Relaxed structures: I4/mmm Ba2ZrO4(001) on P63/mmc WSe2(0001)

5 cells of Ba2ZrO4(001) on 9 of WSe2(0001), with [1-10] along [1-100]; the film is strained by +0.4% and −3.4% in the plane and +1.3% along its normal. The learned potential PET-MAD placed the film on the substrate, for up to three pairs of terminations. DFT then relaxed up to 6 Å on each side of the interface, with the rest of the substrate held and the rest of the film rigid, and the same atoms of each slab alone.

The interface (30 Ba, 60 O, 72 Se, 36 W and 15 Zr atoms), relaxed in r2SCAN+rVV10:
213
Lattice="0 5.7146 0 -14.8469 -2.8573 0 0 0 57.6" pbc="T T F"
Se -13.191 -1.912 6.755
Se -14.841 0.946 6.755
Se -11.541 0.946 6.755
Se -8.242 0.946 6.755
Se -4.942 0.946 6.755
Se -1.643 0.946 6.755
Se -9.892 3.803 6.755
Se -6.592 3.803 6.755
Se -3.293 3.803 6.755
W -14.843 -0.959 8.419
W -11.544 -0.959 8.419
W -8.245 -0.959 8.419
W -13.194 1.898 8.419
W -9.894 1.898 8.419
W -6.595 1.898 8.419
W -3.296 1.898 8.419
W -4.945 4.755 8.419
W -1.646 4.755 8.419
Se -13.193 -1.912 10.079
Se -14.843 0.945 10.079
Se -11.544 0.945 10.079
Se -8.245 0.945 10.079
Se -4.945 0.945 10.079
Se -1.646 0.945 10.079
Se -9.894 3.803 10.079
Se -6.595 3.802 10.079
Se -3.296 3.803 10.079
Se -11.548 -0.952 13.395
Se -8.248 -0.952 13.395
Se -4.949 -0.952 13.395
Se -13.197 1.905 13.395
Se -9.898 1.905 13.395
Se -6.599 1.905 13.395
Se -3.299 1.905 13.395
Se 0 1.905 13.395
Se -1.65 4.762 13.395
W -13.197 -1.905 15.062
W -9.898 -1.905 15.062
W -11.548 0.952 15.062
W -8.248 0.952 15.062
W -4.949 0.952 15.062
W -1.65 0.952 15.062
W -6.599 3.81 15.062
W -3.299 3.81 15.062
W 0 3.81 15.062
Se -11.548 -0.952 16.728
Se -8.248 -0.952 16.728
Se -4.949 -0.952 16.728
Se -13.197 1.905 16.728
Se -9.898 1.905 16.728
Se -6.599 1.905 16.728
Se -3.299 1.905 16.728
Se 0 1.905 16.728
Se -1.65 4.762 16.728
Se -13.197 -1.905 19.937
Se -9.898 -1.905 19.937
Se -11.548 0.952 19.937
Se -8.248 0.952 19.937
Se -4.949 0.952 19.937
Se -1.65 0.952 19.937
Se -6.599 3.81 19.937
Se -3.299 3.81 19.937
Se 0 3.81 19.937
W -11.548 -0.952 21.603
W -8.248 -0.952 21.603
W -4.949 -0.952 21.603
W -13.197 1.905 21.603
W -9.898 1.905 21.603
W -6.599 1.905 21.603
W -3.299 1.905 21.603
W 0 1.905 21.603
W -1.65 4.762 21.603
Se -13.197 -1.905 23.269
Se -9.898 -1.905 23.269
Se -11.548 0.952 23.269
Se -8.248 0.952 23.269
Se -4.949 0.952 23.269
Se -1.65 0.952 23.269
Se -6.599 3.81 23.269
Se -3.299 3.81 23.269
Se 0 3.81 23.269
Se -11.554 -0.953 26.548
Se -8.256 -0.954 26.544
Se -4.956 -0.953 26.545
Se -9.903 1.905 26.546
Se -6.603 1.905 26.545
Se -3.303 1.905 26.543
Se -0.004 1.905 26.547
Se -1.656 4.761 26.544
Se -13.203 1.906 26.551
W -13.203 -1.902 28.215
W -9.905 -1.905 28.212
W -11.551 0.951 28.214
W -8.253 0.951 28.21
W -4.952 0.953 28.209
W -1.654 0.952 28.211
W -6.608 3.81 28.21
W -3.306 3.808 28.209
W -0.009 3.809 28.213
Se -11.549 -0.954 29.884
Se -8.261 -0.948 29.88
Se -13.203 1.896 29.875
Se -9.897 1.912 29.877
Se -6.603 1.897 29.875
Se -3.298 1.909 29.879
Se -0.011 1.903 29.883
Se -4.956 4.755 29.874
Se -1.662 4.77 29.876
O -7.198 0.459 33.038
O -1.265 0.494 33.037
O -4.359 3.318 33.035
O -10.267 3.356 33.038
Ba -13.197 -2.362 33.136
O -13.205 0.443 33.056
Ba -10.256 0.461 33.129
Ba -4.313 0.489 33.1
Ba -7.24 3.346 33.102
Ba -1.28 3.32 33.124
O -8.859 -0.823 35.109
Zr -13.198 0.465 35.148
Zr -7.251 0.472 35.123
Zr -1.331 0.481 35.118
O -14.739 1.846 35.137
O -11.668 1.859 35.13
O -8.618 2.027 35.09
O -2.68 2.043 35.098
Zr -10.217 3.339 35.12
Zr -4.295 3.33 35.119
O -2.937 4.894 35.083
O -5.924 -1.113 35.154
O -14.632 -1.012 35.169
O -11.751 -0.999 35.162
O -5.622 1.745 35.152
Ba -13.196 -2.393 37.164
Ba -10.224 0.477 37.167
Ba -4.278 0.468 37.172
Ba -7.268 3.325 37.172
Ba -1.326 3.334 37.167
O -13.193 0.494 37.294
O -7.283 0.481 37.277
O -1.359 0.46 37.274
O -10.197 3.316 37.275
O -4.259 3.336 37.273
O -13.198 -2.388 39.804
O -10.229 0.469 39.804
O -4.29 0.469 39.804
O -7.259 3.327 39.804
O -1.32 3.327 39.804
Ba -13.197 0.472 39.923
Ba -7.258 0.472 39.923
Ba -1.319 0.472 39.923
Ba -10.227 3.329 39.923
Ba -4.289 3.329 39.923
Zr -13.197 -2.387 41.94
O -14.683 -0.958 41.938
O -11.711 -0.96 41.941
O -8.744 -0.958 41.938
O -5.772 -0.96 41.941
Zr -10.228 0.471 41.94
Zr -4.289 0.471 41.94
O -14.68 1.897 41.941
O -11.713 1.9 41.938
O -8.742 1.897 41.941
O -5.775 1.9 41.938
O -2.803 1.897 41.941
Zr -7.259 3.328 41.94
Zr -1.32 3.328 41.94
O -2.805 4.757 41.938
Ba -13.196 0.472 43.956
Ba -7.258 0.472 43.956
Ba -1.319 0.472 43.956
Ba -10.227 3.329 43.956
Ba -4.288 3.329 43.956
O -13.198 -2.386 44.076
O -10.228 0.471 44.076
O -4.289 0.471 44.076
O -7.259 3.328 44.076
O -1.32 3.328 44.076
O -13.2 0.474 46.579
O -7.261 0.473 46.579
O -1.323 0.474 46.579
O -10.231 3.331 46.579
O -4.292 3.331 46.579
Ba -13.199 -2.384 46.705
Ba -10.229 0.474 46.705
Ba -4.29 0.474 46.705
Ba -7.26 3.331 46.705
Ba -1.321 3.331 46.705
O -14.684 -0.957 48.739
O -11.72 -0.962 48.737
O -8.745 -0.957 48.739
O -5.782 -0.962 48.737
Zr -13.198 0.472 48.742
Zr -7.26 0.472 48.742
Zr -1.321 0.472 48.742
O -14.69 1.896 48.737
O -11.714 1.9 48.739
O -8.751 1.896 48.737
O -5.776 1.9 48.739
O -2.812 1.896 48.737
Zr -10.229 3.329 48.742
Zr -4.29 3.329 48.742
O -2.806 4.757 48.739
Ba -13.19 -2.382 50.728
Ba -10.221 0.475 50.728
Ba -4.282 0.476 50.728
Ba -7.252 3.333 50.728
Ba -1.313 3.333 50.728
O -13.203 0.47 50.825
O -7.264 0.47 50.825
O -1.326 0.47 50.825
O -10.234 3.327 50.825
O -4.295 3.327 50.825

The strained slab of I4/mmm Ba2ZrO4(001) alone (30 Ba, 60 O and 15 Zr atoms), relaxed in r2SCAN+rVV10:
105
Lattice="0 5.7146 0 -14.8469 -2.8573 0 0 0 32" pbc="T T F"
O -13.216 0.475 7.133
O -7.173 0.471 7.11
O -1.236 0.463 7.106
O -10.274 3.317 7.107
O -4.394 3.32 7.103
Ba -13.204 -2.387 7.221
Ba -10.27 0.474 7.207
Ba -4.332 0.479 7.165
Ba -7.24 3.333 7.173
Ba -1.26 3.332 7.195
O -2.662 2.059 9.139
O -2.958 4.908 9.138
O -5.942 -1.135 9.229
O -14.621 -1.032 9.232
O -11.749 -1 9.216
O -8.869 -0.818 9.155
Zr -13.201 0.458 9.226
Zr -7.249 0.465 9.193
Zr -1.337 0.479 9.183
O -5.606 1.722 9.23
O -14.756 1.827 9.227
O -11.672 1.856 9.214
O -8.611 2.029 9.161
Zr -10.216 3.337 9.186
Zr -4.297 3.325 9.181
Ba -13.193 -2.399 11.239
Ba -10.221 0.473 11.241
Ba -4.276 0.458 11.248
Ba -7.27 3.316 11.248
Ba -1.335 3.327 11.242
O -7.294 0.472 11.347
O -1.376 0.465 11.342
O -10.195 3.322 11.344
O -4.245 3.331 11.34
O -13.19 0.479 11.369
O -13.198 -2.395 13.876
O -10.229 0.462 13.876
O -4.29 0.462 13.876
O -7.259 3.32 13.876
O -1.321 3.32 13.876
Ba -13.197 0.465 13.995
Ba -7.258 0.465 13.995
Ba -1.319 0.465 13.995
Ba -10.228 3.322 13.995
Ba -4.289 3.322 13.995
Zr -13.198 -2.394 16.012
O -14.683 -0.965 16.011
O -11.711 -0.967 16.014
O -8.744 -0.965 16.011
O -5.772 -0.967 16.014
Zr -10.228 0.464 16.012
Zr -4.289 0.464 16.012
O -14.681 1.89 16.014
O -11.714 1.892 16.011
O -8.742 1.89 16.014
O -5.775 1.892 16.011
O -2.803 1.89 16.014
Zr -7.259 3.321 16.012
Zr -1.32 3.321 16.012
O -2.805 4.75 16.011
Ba -13.197 0.465 18.029
Ba -7.258 0.465 18.029
Ba -1.319 0.465 18.029
Ba -10.227 3.322 18.029
Ba -4.288 3.322 18.029
O -13.198 -2.393 18.148
O -10.228 0.464 18.148
O -4.29 0.464 18.148
O -7.259 3.321 18.148
O -1.32 3.321 18.148
O -13.2 0.466 20.652
O -7.262 0.466 20.652
O -1.323 0.466 20.652
O -10.231 3.324 20.652
O -4.292 3.324 20.652
Ba -13.199 -2.391 20.777
Ba -10.229 0.467 20.777
Ba -4.291 0.467 20.777
Ba -7.26 3.324 20.777
Ba -1.321 3.324 20.777
O -14.684 -0.964 22.811
O -11.721 -0.969 22.809
O -8.745 -0.964 22.811
O -5.782 -0.969 22.809
Zr -13.199 0.465 22.814
Zr -7.26 0.465 22.814
Zr -1.321 0.465 22.814
O -14.69 1.888 22.809
O -11.715 1.893 22.811
O -8.751 1.889 22.809
O -5.776 1.893 22.811
O -2.812 1.889 22.809
Zr -10.229 3.322 22.814
Zr -4.29 3.322 22.814
O -2.807 4.75 22.811
Ba -13.191 -2.389 24.801
Ba -10.221 0.468 24.801
Ba -4.282 0.468 24.801
Ba -7.252 3.326 24.801
Ba -1.313 3.326 24.801
O -13.203 0.463 24.897
O -7.265 0.463 24.897
O -1.326 0.463 24.897
O -10.234 3.32 24.897
O -4.295 3.32 24.897
